Relaxed surfaces of LiV7O16 (P21/m)

Miller indices refer to the conventional cell with roughly a = 11.9 Å, b = 3.6 Å, c = 12.9 Å, beta = 105.6°. A slab's termination, or an adsorbate's site, needn't be the most stable one. Unless it was free, the lattice is the bulk crystal's, which may come from another functional.

A (21-1) slab (8 Li, 128 O and 56 V atoms, net moment 32 μB), relaxed in r2SCAN with the first 82 atoms held:
192
Lattice="13.4055 0 0 5.1949 13.0296 0 0 0 28.1947" pbc="T T F"
O 10.427 6.699 11.611
Li 12.553 1.183 11.715
O 5.547 5.372 11.733
O 14.842 12.033 11.657
V 13.372 12.781 11.73
O 10.844 2.064 11.794
V 4.082 6.15 11.789
V 8.342 7.602 11.8
O 6.876 8.436 11.826
O 15.249 7.245 11.924
O 6.028 0.586 11.975
V 9.341 2.515 12.036
O 2.499 2.549 12.062
V 5.092 9.037 12.078
O 11.696 8.662 12.309
O 7.105 3.271 12.35
O 16.538 9.557 12.429
O 3.057 5.121 12.664
O 12.489 11.408 12.743
O 7.898 6.016 12.785
V 14.503 5.642 13.015
O 17.095 12.129 13.032
O 8.371 1.063 13.119
V 10.253 12.164 13.058
O 4.345 7.433 13.17
O 12.718 6.243 13.268
V 11.252 7.077 13.294
V 15.513 8.528 13.305
O 8.75 12.614 13.3
Li 1.846 0.466 13.379
V 6.222 1.898 13.363
O 4.753 2.645 13.437
O 14.048 9.307 13.361
O 9.167 7.98 13.482
O 13.084 1.363 13.597
V 12.282 9.939 13.59
V 2.906 3.193 13.738
O 9.475 3.068 13.847
O 14.53 4.158 13.795
O 5.493 9.448 13.879
O 10.369 10.568 13.869
O 5.918 0.23 14.348
O 10.219 5.759 14.326
O 15.096 6.879 14.316
O 6.058 12.169 14.399
V 12.487 0.105 14.457
O 2.309 1.935 14.598
V 8.306 6.389 14.604
O 11.421 8.348 14.712
O 10.641 0.652 14.758
V 9.171 1.4 14.831
Li 13.547 2.832 14.816
O 6.541 7.021 14.834
O 11.838 3.713 14.895
V 5.076 7.799 14.89
V 9.336 9.25 14.901
O 7.87 10.084 14.927
O 16.243 8.894 15.025
O 7.022 2.235 15.076
V 10.335 4.164 15.137
O 3.493 4.198 15.163
V 6.086 10.686 15.179
O 12.69 10.311 15.41
O 8.099 4.919 15.452
O 17.532 11.206 15.531
O 8.288 0.027 15.844
O 4.051 6.77 15.765
O 8.892 7.665 15.886
O 12.894 0.748 16.133
V 15.497 7.291 16.116
V 6.052 0.783 16.159
O 9.365 2.711 16.22
O 5.339 9.082 16.271
O 4.549 1.233 16.401
O 13.712 7.892 16.369
V 12.246 8.726 16.395
V 16.506 10.177 16.406
Li 2.84 2.115 16.48
V 7.216 3.547 16.465
O 5.746 4.294 16.538
O 15.042 10.956 16.462
O 10.161 9.629 16.583
O 7.154 4.773 7.434
O 3.298 5.977 7.624
O 16.175 11.179 7.579
O 12.67 12.496 7.678
O 7.88 2.253 7.929
O 3.806 8.816 7.996
O 4.607 3.514 8.152
V 6.384 3.208 8.353
O 13.845 10.094 8.387
V 15.665 9.943 8.488
O 9.746 0.531 8.567
V 3.267 4.604 8.598
O 5.738 6.885 8.63
Li 16.624 12.758 8.556
V 12.402 11.093 8.696
V 8.185 0.762 8.826
O 1.794 3.802 8.778
V 7.035 5.807 8.78
O 13.775 5.838 8.933
V 3.947 7.405 8.891
O 10.249 12.03 8.942
O 1.603 0.846 9.121
O 10.675 6.943 9.23
O 11.16 9.759 9.231
O 6.039 1.511 9.323
O 15.448 7.857 9.274
O 7.915 10.836 9.628
O 6.677 4.269 9.783
V 13.488 4.248 9.89
O 11.765 4.422 9.911
V 9.479 10.612 9.944
O 16.018 10.389 10.038
O 3.499 5.524 10.059
O 12.598 12.264 10.079
V 5.222 0.306 10.195
V 10.226 5.424 10.24
O 8.192 6.257 10.247
V 14.308 6.968 10.158
Li 6.301 11.818 10.24
O 13.015 7.978 10.297
V 11.122 8.183 10.35
O 3.74 0.938 10.448
O 17.245 12.713 10.403
O 13.704 2.638 10.516
V 1.8 1.434 10.622
O 8.447 1.36 10.695
O 4.395 7.753 10.733
O 9.395 8.928 10.736
O 9.196 4.096 11.147
O 14.038 5.22 11.219
O 5.076 10.516 11.259
O 10.009 11.542 11.32
V 16.726 11.529 11.424
O 1.2 0.201 11.556
V 7.302 4.745 11.552
O 14.193 3.096 16.638
V 13.286 11.583 16.642
V 3.862 4.798 16.771
O 10.579 4.785 16.875
O 15.513 5.812 16.936
O 6.55 11.108 16.975
O 11.392 12.232 17.048
O 6.946 1.938 17.5
O 11.193 7.4 17.459
O 16.194 8.575 17.462
V 13.594 1.864 17.572
O 1.69 0.66 17.679
O 11.653 2.36 17.746
O 3.343 3.614 17.792
V 9.466 8.145 17.845
O 7.573 8.349 17.898
O 12.396 10.07 17.948
V 10.171 2.992 18
Li 14.287 4.509 17.955
V 6.28 9.36 18.037
V 10.362 10.904 17.955
O 7.99 4.063 18.116
O 17.09 10.804 18.136
O 4.57 5.938 18.157
V 11.109 5.715 18.251
O 8.823 11.905 18.283
V 7.1 12.08 18.305
O 13.912 12.058 18.412
O 12.674 5.492 18.567
O 9.355 1.787 18.872
O 5.14 8.47 18.921
O 9.428 6.568 18.964
O 9.913 9.384 18.965
O 13.79 2.451 19.074
O 10.339 4.297 19.252
V 16.641 8.922 19.304
O 6.813 10.489 19.262
V 7.208 2.536 19.369
V 13.553 10.521 19.414
O 5.389 12.526 19.417
V 8.187 5.234 19.499
O 5.647 2.767 19.628
Li 3.964 3.569 19.638
O 14.851 9.442 19.564
V 17.321 11.724 19.597
V 4.923 6.384 19.706
V 9.009 0.089 19.842
O 6.744 6.234 19.808
O 15.981 12.813 20.043
O 3.377 7.511 20.199
O 7.513 1.045 20.265
O 7.918 3.831 20.517
O 4.414 5.149 20.616
O 17.29 10.351 20.571
O 13.434 11.555 20.761
